Relaxed structures: amorphous Co86B7Zr7

A learned potential made each cell by melting and quenching, and DFT then relaxed it at 0 K.

A cell of the glass, with its volume free (B7Co85Zr7), relaxed in r2SCAN:
99
Lattice="10.3765 0 0 0 10.3765 0 0 0 10.3765" pbc="T T T"
Co 8.388 3.656 0.074
Co 4.399 9.265 0.25
Zr 1.006 2.987 0.264
Co 5.367 6.471 0.311
Co 0.545 0.02 0.41
Co 10.291 5.816 0.442
Co 6.937 8.087 0.444
Co 9.607 8.108 0.383
B 5.423 4.161 0.643
Co 6.513 10.338 0.933
Co 1.492 8.025 1.145
Co 6.44 2.548 1.33
Zr 8.861 1.382 1.476
Co 3.802 3.175 1.635
Co 4.637 1.004 1.781
B 2.536 1.645 1.89
Co 7.17 4.725 1.867
Co 8.441 6.723 1.884
Co 3.968 7.615 1.877
Co 2.596 9.943 1.866
Zr 2.21 5.523 1.953
Co 9.651 4.321 2.073
Co 4.911 5.285 2.253
Co 7.871 9.082 2.381
Co 0.036 9.178 2.575
Co 0.852 0.994 2.755
Co 1.64 3.211 3.009
Co 0.16 6.712 3.034
Co 6.827 0.758 3.092
B 10.086 2.641 3.138
Co 6.417 7.07 3.163
Co 2.214 8.104 3.394
Co 5.607 2.722 3.574
Zr 4.858 9.457 3.586
Co 3.327 1.716 3.814
Co 8.141 2.954 3.904
Co 3.674 4.193 3.879
Co 8.344 5.39 3.865
Co 4.085 6.636 4.018
Co 8.818 7.761 4.072
Co 0.156 4.512 4.265
Zr 9.126 0.128 4.47
Co 5.907 5.021 4.489
Co 1.898 10.278 4.572
Co 1.835 6.125 4.77
Co 0.221 2.204 5.028
Co 7.069 8.937 4.961
Co 0.634 8.426 5.069
Co 6.522 0.993 5.335
Co 2.089 3.612 5.402
Co 3.346 8.42 5.513
Co 7.471 6.545 5.645
Co 9.928 6.334 5.669
Co 4.138 0.571 5.756
Co 4.512 2.927 5.807
Co 6.84 3.259 5.872
Co 3.652 5.356 6.038
Co 5.311 7.231 5.965
Co 9.053 4.161 6.074
Co 2.192 1.564 6.304
Co 8.614 1.84 6.476
Co 9.176 8.354 6.574
Co 0.079 0.223 6.708
Co 5.516 9.474 6.687
Co 0.942 4.889 6.929
Co 5.861 5.061 6.921
B 7.123 8.204 6.912
Co 2.223 9.747 7.055
Zr 1.791 7.273 7.304
Co 7.868 10.224 7.334
Co 0.316 2.665 7.387
Co 5.885 1.428 7.562
Co 8.083 5.721 7.651
B 5.66 3.331 7.913
Zr 3.068 3.301 8.07
Co 7.758 3.342 8.1
Co 4.07 5.972 8.221
Co 4.132 8.364 8.218
Co 3.926 0.401 8.306
Co 6.136 7.092 8.41
Co 10.003 6.696 8.51
Co 1.418 0.992 8.638
Co 0.011 9.232 8.608
Co 8.171 8.086 8.716
Co 9.836 4.337 8.758
Co 9.444 1.52 8.982
Co 6.167 9.593 8.971
Co 6.19 4.751 9.275
Co 1.654 5.369 9.254
Co 2.249 9.273 9.515
Co 7.146 1.543 9.561
Co 4.935 2.666 9.692
B 1.044 7.435 9.703
Co 8.456 9.975 9.947
B 5.175 0.774 10.003
Co 8.034 6.043 10.029
Co 3.138 7.149 10.037
Co 3.662 4.762 10.238
Co 3.043 1.135 10.36

A cell of the glass, with its volume free (B7Co87Zr7), relaxed in r2SCAN:
101
Lattice="10.4528 0 0 0 10.4528 0 0 0 10.4528" pbc="T T T"
Co 6.523 6.031 0.129
Co 0.611 9.198 0.419
Co 3.197 9.33 0.429
Co 2.34 4.713 0.501
Co 8.537 9.214 0.535
Co 5.992 10.12 0.481
Co 7.808 1.48 0.619
Co 9.947 2.458 0.626
Co 4.644 7.523 0.635
Co 2.331 7.068 0.779
Co 6.119 3.565 0.93
Co 8.328 4.196 0.884
B 9.639 0.421 0.956
Co 1.41 0.773 1.11
Co 8.597 6.688 1.11
Co 0.023 5.363 1.624
Co 5.43 1.526 1.69
Co 3.349 2.736 1.715
Co 4.379 5.113 1.679
Co 6.538 8.047 1.69
B 3.367 0.454 1.9
Co 1.134 3.222 2.128
Co 0.483 7.553 2.186
Co 4.726 9.536 2.53
Co 2.23 9.171 2.613
Co 10.162 9.768 2.574
Co 9.821 1.582 2.807
Co 7.531 2.696 2.798
Co 2.074 5.491 2.777
Co 4.07 7.176 2.841
Zr 7.342 0.032 2.874
Zr 6.902 5.414 2.927
Co 8.439 8.056 2.928
Co 9.547 3.917 3.109
Co 1.854 1.112 3.316
Co 5.192 3.385 3.308
Co 4.176 1.289 3.625
Co 2.721 3.282 3.958
B 0.553 8.724 4.044
B 3.749 8.671 4.098
Zr 9.928 6.43 4.226
Co 2.002 7.263 4.341
Zr 6.217 8.028 4.615
Co 0.528 2.613 4.738
B 1.473 4.83 4.654
Co 0.324 0.25 4.815
Co 6.375 1.85 4.779
Zr 4.01 5.408 4.804
Co 8.926 9.255 4.799
Co 8.692 1.312 4.94
Co 8.232 3.561 4.944
Co 2.257 9.509 5.117
Co 4.751 10.19 5.134
Co 2.57 1.333 5.644
Co 6.203 4.307 5.589
Co 7.765 6.057 5.578
Co 4.435 2.677 5.702
Co 10.168 4.501 5.722
Co 7.175 10.317 5.941
Co 0.186 8.298 6.014
Co 3.89 7.844 6.054
Co 2.248 3.698 6.312
Co 1.429 6.063 6.377
Co 8.203 8.295 6.878
Co 9.807 10.433 6.942
Co 9.376 2.31 7.022
Co 5.335 0.96 7.084
Co 6.959 2.53 7.089
Co 3.324 10.041 7.115
Co 5.657 8.989 7.207
Co 8.25 4.48 7.279
Co 3.523 5.934 7.369
Co 9.707 6.492 7.418
Co 1.897 8.194 7.413
Co 1.141 1.71 7.478
Co 4.746 3.91 7.629
Zr 6.187 6.399 7.599
Co 0.211 4.262 7.872
Co 3.453 1.901 8.116
Co 10.289 8.79 8.536
Zr 7.696 0.054 8.617
Co 2.449 4.111 8.554
Co 3.798 7.995 8.772
Co 1.721 6.273 8.918
B 10.407 2.573 8.978
Co 4.733 10.172 9.002
Co 2.019 10.318 9.013
Co 6.482 4.206 9.133
Co 8.412 2.868 9.161
Co 8.328 7.63 9.181
Co 10.166 0.657 9.425
Co 5.871 1.894 9.393
Co 8.639 5.404 9.357
B 1.797 8.265 9.534
Co 6.228 8.301 9.537
Co 4.221 5.709 9.64
Co 1.731 2.399 9.965
Co 4.168 3.416 10.049
Co 0.236 4.427 10.064
Co 10.425 7.029 10.189
Co 3.694 1.13 10.437

A cell of the glass, with its volume free (B7Co85Zr7), relaxed in r2SCAN:
99
Lattice="10.3796 0 0 0 10.3796 0 0 0 10.3796" pbc="T T T"
Co 6.225 9.477 0.219
Co 6.35 4.87 0.323
Co 8.229 6.252 0.429
Co 5.564 7.198 0.424
Co 9.846 10.24 0.475
Co 3.995 5.237 0.708
Zr 0.138 7.658 0.652
Co 3.246 0.705 0.774
Co 6.673 2.559 0.756
Co 1.066 1.544 1.019
Co 9.052 2.204 0.962
Co 10.239 5.086 1.17
Co 4.242 2.917 1.267
Co 3.675 8.783 1.339
Co 2.021 3.955 1.424
Co 7.811 8.317 1.506
Co 7.826 0.255 1.617
Co 2.332 6.587 1.695
Co 5.397 0.588 1.787
Co 8.183 4.29 2.172
B 4.647 6.424 2.251
Co 6.742 6.362 2.271
Co 5.56 8.479 2.58
Zr 1.564 9.758 2.582
Co 0.037 3.158 2.719
Co 5.764 4.312 2.675
Co 9.075 6.581 2.825
Co 2.588 2.102 2.902
Co 7.379 2.119 2.944
Co 9.735 0.913 2.96
Co 3.417 4.909 3.145
Co 9.258 9.012 3.127
Co 0.96 5.35 3.176
Co 4.975 2.284 3.369
Co 3.443 7.696 3.417
Co 6.763 10.17 3.631
Co 4.075 10.356 3.701
Co 0.851 7.576 3.757
B 7.247 5.295 3.923
Co 7.276 7.824 4.13
Co 5.272 6.403 4.234
Co 9.285 4.814 4.406
B 7.789 1.288 4.69
Co 9.519 2.344 4.747
Co 1.773 0.905 4.832
B 3.6 1.857 4.904
Co 7.285 3.406 4.901
Co 2.489 6.164 5.026
Zr 1.489 3.651 5.122
Co 9.264 7.449 5.136
Co 2.587 8.925 5.119
Co 0.076 9.702 5.097
B 0.399 5.981 5.211
Co 5.82 1.319 5.315
Co 5.319 8.869 5.254
Zr 4.723 4.125 5.411
Co 8.123 9.788 5.478
B 3.962 7.38 5.58
Co 7.395 5.874 5.807
Co 3.84 0.254 6.163
Co 0.965 7.787 6.257
Co 8.172 1.512 6.624
Co 0.189 1.569 6.669
B 6.547 2.672 6.657
Co 5.439 6.721 6.727
Co 7.402 8.041 6.811
Co 2.524 2.085 6.876
Zr 8.903 4.1 7.047
Co 1.01 5.52 7.112
Co 1.649 10.017 7.083
Co 3.047 6.49 7.356
Co 9.347 6.887 7.38
Co 3.716 8.641 7.422
Co 4.743 2.236 7.508
Co 6.094 4.464 7.556
Zr 6.203 10.333 7.649
Co 3.265 4.206 7.739
Co 0.956 3.45 8.002
Zr 9.61 9.632 7.987
Co 3.301 0.586 8.483
Co 7.364 6.147 8.531
Co 1.214 7.609 8.515
Co 5.768 7.952 8.628
Co 6.983 2.564 8.688
Co 9.332 1.976 8.79
Co 4.712 5.841 8.878
Co 1.104 1.185 8.992
Co 9.988 5.685 9.185
Co 4.915 3.598 9.446
Co 7.985 8.312 9.468
Co 1.952 5.283 9.606
Co 4.234 9.35 9.628
Co 7.766 0.621 9.739
Co 2.769 2.716 9.706
Co 5.147 1.288 9.824
Co 3.12 7.328 9.844
Co 8.417 4.014 9.929
Co 1.771 9.514 9.855
Co 0.373 3.374 10.158

A cell of the glass, with its volume free (B7Co87Zr7), relaxed in r2SCAN:
101
Lattice="10.4578 0 0 0 10.4578 0 0 0 10.4578" pbc="T T T"
Co 4.074 1.409 0.039
Co 7.947 0.2 0.078
Co 6.629 5.916 0.126
B 0.772 6.22 0.151
Co 5.375 7.949 0.153
Co 2.04 0.011 0.328
Co 2.329 4.968 0.388
Co 9.094 6.326 0.382
Co 3.047 7.806 0.416
Co 10.22 1.546 0.519
Co 2.09 2.563 0.612
Co 0.764 8.105 0.896
Co 6.231 3.784 1.115
Co 5.991 1.334 1.378
Co 4.41 5.622 1.352
Co 8.998 8.745 1.35
Co 8.087 2.36 1.46
Zr 10.421 4.182 1.514
Co 4.334 9.852 1.475
B 0.378 10.014 1.477
Co 7.153 7.425 1.786
Co 7.951 4.973 2.044
Co 4.202 3.076 2.067
Co 9.044 0.345 2.247
Co 6.604 9.663 2.186
Co 3.005 1.089 2.394
Co 4.432 7.685 2.449
Co 2.227 9.21 2.506
Co 0.785 1.231 2.637
Co 9.627 6.716 2.576
Zr 1.833 6.416 2.827
Co 1.973 3.483 2.932
Co 5.983 5.658 3.093
Co 0.073 9.031 3.322
Co 5.073 0.974 3.417
Co 9.232 2.749 3.389
B 7.824 6.697 3.54
Co 3.919 4.759 3.701
Co 7.531 0.969 3.795
Co 8.234 8.851 3.827
Co 6.042 7.857 4.041
Co 3.963 9.458 4.031
Zr 6.318 3.221 4.116
Co 0.22 4.738 4.329
Co 8.388 4.9 4.306
Co 3.368 2.286 4.419
Co 9.758 0.64 4.518
Co 1.786 0.295 4.698
Co 3.589 6.988 4.65
Co 0.832 2.474 4.77
Co 9.755 7.109 4.779
Co 6.104 10.094 4.943
Co 1.683 8.457 4.988
Co 2.323 4.303 5.365
Co 5.364 5.723 5.472
Co 7.459 6.665 5.523
Co 8.827 2.814 5.671
Co 9.95 9.227 5.833
Co 4.807 1.311 6.009
Co 4.421 3.641 6.131
Co 5.05 8.2 6.095
Co 7.546 8.812 6.168
Co 7.982 0.645 6.293
Co 3.424 9.928 6.319
Co 9.239 5.197 6.454
Zr 1.143 6.351 6.492
B 3.026 7.97 6.476
Co 6.983 4.547 6.626
Co 2.378 1.767 6.663
Co 10.411 1.068 6.757
Co 0.393 3.478 6.888
Co 3.686 6.188 7.083
Co 6.728 2.299 7.228
Co 9.118 7.416 7.226
Co 5.791 10.101 7.418
B 5.057 4.833 7.587
Zr 1.301 9.309 7.841
Co 8.693 3.552 8.006
Zr 6.21 7.136 8.022
Co 8.644 9.608 8.126
Co 4.687 2.341 8.263
Zr 2.611 4.014 8.299
Co 3.451 0.408 8.449
Co 3.905 8.363 8.386
B 7.245 0.626 8.453
Co 8.235 5.82 8.683
Co 1.258 1.343 8.822
Co 9.114 1.448 8.765
Co 0.049 5.325 8.82
Co 6.332 4.276 8.944
Co 2.004 6.791 9.057
Co 10.136 7.669 9.252
Co 0.234 3.239 9.461
Co 4.247 5.999 9.456
Co 6.697 2.136 9.726
Co 5.771 10.135 9.741
Co 7.755 8.252 9.902
B 3.763 9.579 10.009
Co 10.162 9.903 9.952
Co 4.417 3.713 10.22
Co 8.382 3.95 10.259
